Relaxed crystal structures

Ba4Sn3O10 (Cmce), relaxed in r2SCAN:
{"group": "Cmce", "cell": {"a": 5.983, "b": 13.424, "c": 13.841}, "sites": [["Ba", "8f", 0, 0.032, 0.3573], ["Ba", "8f", 0, 0.2357, 0.114], ["Sn", "4a", 0, 0, 0], ["Sn", "8f", 0, 0.1353, 0.8452], ["O", "8e", 0.25, 0.3858, 0.25], ["O", "8f", 0, 0.0315, 0.1456], ["O", "8f", 0, 0.2181, 0.3362], ["O", "16g", 0.2271, 0.1116, 0.9622]]}

SnTa2O6 (C2/c), relaxed in r2SCAN:
{"group": "C2/c", "cell": {"a": 17.264, "b": 4.87, "c": 5.555, "beta": 91.37}, "sites": [["Sn", "4e", 0, 0.2289, 0.25], ["Ta", "8f", 0.3301, 0.2567, 0.3364], ["O", "8f", 0.427, 0.4201, 0.4055], ["O", "8f", 0.3558, 0.0407, 0.0719], ["O", "8f", 0.2189, 0.0621, 0.3515]]}

Ba7CaO8 (Fm-3m), relaxed in r2SCAN:
{"group": "Fm-3m", "cell": {"a": 10.927}, "sites": [["Ca", "4a", 0, 0, 0], ["Ba", "4b", 0.5, 0.5, 0.5], ["Ba", "24d", 0, 0.25, 0.25], ["O", "8c", 0.25, 0.25, 0.25], ["O", "24e", 0.2407, 0, 0]]}

Ba2TiSnO6 (Fm-3m), relaxed in r2SCAN:
{"group": "Fm-3m", "cell": {"a": 8.124}, "sites": [["Ti", "4a", 0, 0, 0], ["Sn", "4b", 0.5, 0.5, 0.5], ["Ba", "8c", 0.25, 0.25, 0.25], ["O", "24e", 0.2441, 0, 0]]}

BaSrO2 (P4/mmm), relaxed in r2SCAN:
{"group": "P4/mmm", "cell": {"a": 3.8, "c": 5.368}, "sites": [["Ba", "1a", 0, 0, 0], ["Sr", "1d", 0.5, 0.5, 0.5], ["O", "1c", 0.5, 0.5, 0], ["O", "1b", 0, 0, 0.5]]}

Ba2SnS4 (Pnma), relaxed in r2SCAN:
{"group": "Pnma", "cell": {"a": 9.094, "b": 7.121, "c": 12.924}, "sites": [["Ba", "4c", 0.6173, 0.25, 0.4358], ["Ba", "4c", -0.0185, 0.25, 0.6763], ["Sn", "4c", 0.2158, 0.25, 0.4265], ["S", "4c", 0.9572, 0.25, 0.4191], ["S", "4c", 0.3144, 0.25, 0.5983], ["S", "8d", 0.3279, 0.9815, 0.3523]]}
